Relaxed structures: P21/c As2Se3(010) on P21/c HfO2(10-1)

2 cells of As2Se3(010) on 3 of HfO2(10-1), with [100] along [111]; the film is strained by +4.8% and −5.0% in the plane and +0.3% along its normal. The learned potential PET-MAD placed the film on the substrate, for up to three pairs of terminations. DFT then relaxed up to 6 Å on each side of the interface, with the rest of the substrate held and the rest of the film rigid, and the same atoms of each slab alone.

The interface (40 As, 60 Hf, 120 O and 60 Se atoms), relaxed in r2SCAN+rVV10:
280
Lattice="5.1704 6.7011 0 -10.3409 6.7011 0 0 0 60.48" pbc="T T F"
O -5.58 5.865 7.899
O -0.41 5.865 7.899
O -5.58 12.566 7.899
Hf -0.172 0.942 8.836
O -1.224 2.889 8.806
Hf -5.342 7.643 8.836
Hf -0.172 7.643 8.836
O -6.394 9.59 8.806
O -1.224 9.59 8.806
O 1.231 2.549 9.02
O -3.94 9.25 9.02
O 1.231 9.25 9.02
Hf -5.08 4.399 9.214
Hf 0.091 4.399 9.214
Hf -5.08 11.1 9.214
O -9.373 6.367 9.858
O -4.202 6.368 9.858
O 0.968 6.367 9.858
O -6.844 7.423 10.066
O -1.673 7.423 10.066
O 3.497 7.423 10.066
Hf -2.427 2.687 10.505
Hf -7.597 9.388 10.505
Hf -2.427 9.388 10.505
O -6.49 4.677 10.709
O -1.319 4.677 10.709
O -6.49 11.378 10.709
O -3.838 4.205 11.047
O 1.332 4.205 11.047
O -3.838 10.906 11.047
Hf -7.963 6.146 11.259
Hf -2.792 6.146 11.259
Hf 2.378 6.146 11.259
O -8.628 8.094 11.787
O -3.457 8.094 11.787
O 1.713 8.094 11.787
O -0.878 2.514 11.98
O -6.049 9.215 11.98
O -0.878 9.215 11.98
Hf -5.387 4.398 12.623
Hf -0.217 4.398 12.623
Hf -5.387 11.099 12.623
O -6.411 6.389 12.776
O -1.241 6.389 12.776
O 3.93 6.389 12.776
O -9.086 5.922 13.045
O -3.916 5.922 13.045
O 1.255 5.922 13.045
Hf 0.209 1.22 13.151
Hf -4.961 7.921 13.151
Hf 0.209 7.921 13.151
O -4.323 3.136 13.815
O 0.848 3.136 13.815
O -4.323 9.838 13.815
O -1.737 4.235 13.978
O -6.908 10.936 13.978
O -1.737 10.936 13.978
Hf -7.542 6.173 14.613
Hf -2.371 6.173 14.613
Hf 2.799 6.173 14.613
O -1.334 1.446 14.753
O -6.504 8.147 14.753
O -1.334 8.147 14.753
O -9.007 7.668 15.015
O -3.837 7.668 15.015
O 1.334 7.668 15.015
Hf -2.799 2.941 15.155
Hf -7.97 9.642 15.155
Hf -2.799 9.642 15.155
O -3.433 4.879 15.79
O 1.737 4.879 15.79
O -3.433 11.58 15.79
O -6.018 5.977 15.953
O -0.848 5.977 15.953
O 4.323 5.977 15.953
Hf -0.214 1.214 16.587
Hf -5.384 7.915 16.587
Hf -0.214 7.915 16.587
O -1.252 3.188 16.727
O -6.422 9.889 16.727
O -1.251 9.889 16.727
O -3.919 2.709 16.99
O 1.252 2.709 16.99
O -3.919 9.41 16.99
Hf -4.956 4.683 17.13
Hf 0.214 4.683 17.13
Hf -4.956 11.385 17.13
O -9.493 6.621 17.764
O -4.323 6.621 17.764
O 0.848 6.621 17.764
O -6.908 7.72 17.927
O -1.737 7.72 17.927
O 3.433 7.72 17.927
Hf -2.371 2.956 18.561
Hf -7.542 9.657 18.561
Hf -2.371 9.657 18.561
O -6.504 4.93 18.702
O -1.334 4.93 18.702
O -6.504 11.631 18.702
O -3.837 4.452 18.964
O 1.334 4.452 18.964
O -3.837 11.153 18.964
Hf -7.97 6.426 19.104
Hf -2.799 6.426 19.104
Hf 2.371 6.426 19.104
O -8.604 8.363 19.739
O -3.433 8.363 19.739
O 1.737 8.363 19.739
O -0.848 2.761 19.901
O -6.018 9.462 19.901
O -0.848 9.462 19.901
Hf -5.384 4.698 20.536
Hf -0.214 4.698 20.536
Hf -5.385 11.399 20.536
O -6.422 6.673 20.676
O -1.251 6.673 20.676
O 3.919 6.673 20.676
O -9.089 6.194 20.939
O -3.919 6.194 20.939
O 1.252 6.194 20.939
Hf 0.214 1.467 21.079
Hf -4.956 8.168 21.079
Hf 0.214 8.168 21.079
O -4.323 3.404 21.713
O 0.848 3.404 21.713
O -4.323 10.106 21.713
O -6.908 4.503 21.876
O -1.737 4.503 21.876
O 3.433 4.503 21.876
Hf -7.556 6.419 22.543
Hf -2.379 6.431 22.535
Hf 2.796 6.424 22.536
O -1.333 8.423 22.64
O -1.329 1.71 22.655
O -6.503 8.411 22.652
O -9.002 7.942 22.916
O -3.832 7.949 22.923
O 1.349 7.952 22.91
Hf -2.795 3.241 23.05
Hf 2.372 3.23 23.053
Hf -2.806 9.94 23.058
O -3.456 5.135 23.703
O 1.71 5.125 23.686
O -3.477 11.822 23.694
O -6.067 6.259 23.937
O -0.858 6.258 23.879
O 4.269 6.256 23.94
Hf -0.194 8.199 24.431
Hf -0.21 1.478 24.469
Hf -5.385 8.197 24.459
O -1.242 3.43 24.63
O -6.423 10.12 24.642
O -1.24 10.142 24.628
O 1.276 2.956 24.945
O -3.892 2.981 24.959
O -3.897 9.666 24.974
Hf 0.182 4.96 25.13
Hf -4.997 4.965 25.175
Hf -5.005 11.658 25.193
O -9.38 6.906 25.597
O -4.218 6.926 25.604
O 0.957 6.933 25.593
O -1.621 7.978 25.816
O -1.547 1.304 25.969
O -6.705 7.979 25.967
Hf -2.467 3.277 26.439
Hf -2.455 9.964 26.44
Hf -7.681 9.944 26.461
O -1.338 5.138 26.611
O -6.505 5.059 26.652
O 3.81 5.109 26.655
O 1.351 4.763 26.819
O -3.789 4.778 26.881
Hf -7.938 6.717 26.935
Hf -2.738 6.679 26.856
Hf 2.396 6.693 26.911
O -3.789 11.448 26.867
O -8.369 8.539 27.7
O 1.978 8.585 27.704
O -2.932 8.479 27.8
Se -0.908 2.522 29.392
Se -6.588 6.461 29.498
Se 1.768 5.854 29.626
Se -4.223 9.894 29.673
As -3.215 2.24 30.17
As -6.189 4.147 30.215
As -0.64 5.791 30.167
As -3.583 7.671 30.275
Se -5.204 12.85 30.599
Se -7.754 9.571 30.655
Se -3.964 4.416 31.142
Se -1.348 7.846 31.315
As 0.3 2.542 31.528
As -7.137 7.459 31.638
As 2.995 6.007 31.781
As -4.535 10.823 31.829
Se -0.312 4.764 32.269
Se -4.816 7.605 32.416
Se 2.492 8.23 32.425
Se -2.144 10.996 32.383
Se 2.431 3.229 34.413
Se 5.016 6.58 34.413
Se -2.252 6.231 34.673
Se 0.334 9.581 34.673
As -8.197 6.83 35.279
As -5.612 10.181 35.279
Se -1.061 3.161 35.469
As -5.29 5.086 35.516
Se 1.524 6.511 35.469
As -2.705 8.436 35.516
As 1.171 3.404 36.494
As 3.757 6.755 36.494
Se -4.937 8.19 36.533
Se -2.351 11.541 36.533
As -1.73 5.151 36.729
As 0.855 8.502 36.729
Se -8.722 7.901 37.34
Se -6.136 11.251 37.34
Se -4.029 4.902 37.595
Se -1.444 8.253 37.595
Se -1.079 2.757 39.41
Se 1.506 6.107 39.41
Se -6.736 6.45 39.681
Se -4.151 9.801 39.681
As -3.376 2.504 40.272
As -0.791 5.855 40.272
As -6.282 4.244 40.526
As -3.696 7.595 40.526
Se -7.926 9.518 40.469
Se -5.34 12.868 40.469
As 0.178 2.576 41.49
Se -4.042 4.491 41.534
As 2.763 5.926 41.49
Se -1.457 7.842 41.534
As -7.252 7.535 41.736
As -4.667 10.886 41.736
Se -0.271 4.782 42.334
Se 2.315 8.132 42.334
Se -4.957 7.79 42.605
Se -2.372 11.14 42.605
Se 2.431 3.229 44.423
Se 5.016 6.58 44.423
Se -2.252 6.231 44.684
Se 0.334 9.581 44.684
As -8.197 6.83 45.29
As -5.612 10.181 45.29
Se -1.061 3.161 45.479
As -5.29 5.086 45.526
Se 1.524 6.511 45.479
As -2.705 8.436 45.526
As 1.171 3.404 46.504
As 3.757 6.755 46.504
Se -4.937 8.19 46.544
Se -2.351 11.541 46.544
As -1.73 5.151 46.74
As 0.855 8.502 46.74
Se -8.722 7.901 47.35
Se -6.136 11.251 47.35
Se -4.029 4.902 47.605
Se -1.444 8.253 47.605
Se -1.151 2.731 49.531
Se 1.434 6.081 49.531
Se -6.748 6.462 49.649
Se -4.163 9.812 49.649
As -3.439 2.486 50.427
As -0.853 5.837 50.427
As -6.304 4.244 50.536
As -3.718 7.594 50.536
Se -7.994 9.532 50.526
Se -5.409 12.883 50.526
As 0.14 2.561 51.574
Se -4.096 4.507 51.609
As 2.726 5.911 51.574
Se -1.51 7.858 51.609
As -7.275 7.503 51.718
As -4.69 10.853 51.718
Se -0.325 4.768 52.485
Se 2.26 8.118 52.485
Se -4.998 7.799 52.567
Se -2.412 11.149 52.567

The strained slab of P21/c As2Se3(010) alone (40 As and 60 Se atoms), relaxed in r2SCAN+rVV10:
100
Lattice="5.1704 6.7011 0 -10.3409 6.7011 0 0 0 38.4" pbc="T T F"
Se -1.056 2.747 7.653
Se 1.529 6.099 7.653
Se -6.76 6.432 7.743
Se -4.174 9.782 7.743
As -3.332 2.484 8.504
As -0.746 5.835 8.503
As -6.254 4.232 8.645
As -3.669 7.583 8.646
Se -7.948 9.519 8.586
Se -5.363 12.869 8.585
As 0.218 2.559 9.7
Se -4.073 4.5 9.729
As 2.804 5.91 9.701
Se -1.488 7.85 9.729
As -7.263 7.513 9.79
As -4.678 10.864 9.789
Se -0.245 4.776 10.561
Se 2.341 8.127 10.561
Se -4.97 7.743 10.683
Se -2.385 11.093 10.682
Se 2.484 3.229 12.61
Se 5.069 6.579 12.61
Se -2.199 6.23 12.871
Se 0.387 9.581 12.871
As -8.144 6.829 13.477
As -5.559 10.18 13.477
Se -1.008 3.16 13.667
As -5.237 5.085 13.713
Se 1.577 6.511 13.667
As -2.652 8.436 13.713
As 1.224 3.403 14.691
Se -7.469 4.839 14.731
As 3.81 6.754 14.691
Se -4.884 8.19 14.731
As -1.677 5.151 14.927
As 0.909 8.501 14.927
Se -8.669 7.9 15.537
Se -6.083 11.251 15.537
Se -3.976 4.902 15.792
Se -1.391 8.252 15.792
Se -1.026 2.756 17.608
Se 1.559 6.106 17.608
Se -6.683 6.45 17.879
Se -4.098 9.8 17.879
As -3.323 2.504 18.47
As -0.738 5.854 18.47
As -6.229 4.244 18.723
As -3.643 7.594 18.723
Se -7.873 9.517 18.666
Se -5.287 12.868 18.666
As 0.231 2.575 19.687
Se -3.989 4.491 19.731
As 2.816 5.926 19.687
Se -1.404 7.841 19.731
As -7.199 7.534 19.933
As -4.614 10.885 19.933
Se -0.218 4.781 20.531
Se 2.368 8.132 20.531
Se -4.904 7.789 20.803
Se -2.319 11.14 20.803
Se 2.484 3.229 22.62
Se 5.069 6.579 22.62
Se -2.199 6.23 22.881
Se 0.387 9.581 22.881
As -8.144 6.829 23.487
As -5.559 10.18 23.487
Se -1.008 3.16 23.677
As -5.237 5.085 23.723
Se 1.577 6.511 23.677
As -2.652 8.436 23.723
As 1.224 3.403 24.701
Se -7.469 4.839 24.741
As 3.81 6.754 24.701
Se -4.884 8.19 24.741
As -1.677 5.151 24.937
As 0.909 8.501 24.937
Se -8.669 7.9 25.548
Se -6.083 11.251 25.548
Se -3.976 4.902 25.802
Se -1.391 8.252 25.802
Se -1.098 2.73 27.729
Se 1.488 6.081 27.729
Se -6.695 6.461 27.847
Se -4.11 9.812 27.847
As -3.386 2.486 28.624
As -0.8 5.836 28.624
As -6.25 4.243 28.733
As -3.665 7.594 28.733
Se -7.941 9.532 28.723
Se -5.356 12.882 28.723
As 0.193 2.56 29.771
Se -4.043 4.507 29.806
As 2.779 5.911 29.771
Se -1.457 7.857 29.806
As -7.222 7.502 29.915
As -4.637 10.852 29.915
Se -0.272 4.767 30.683
Se 2.314 8.117 30.683
Se -4.945 7.798 30.764
Se -2.359 11.149 30.764
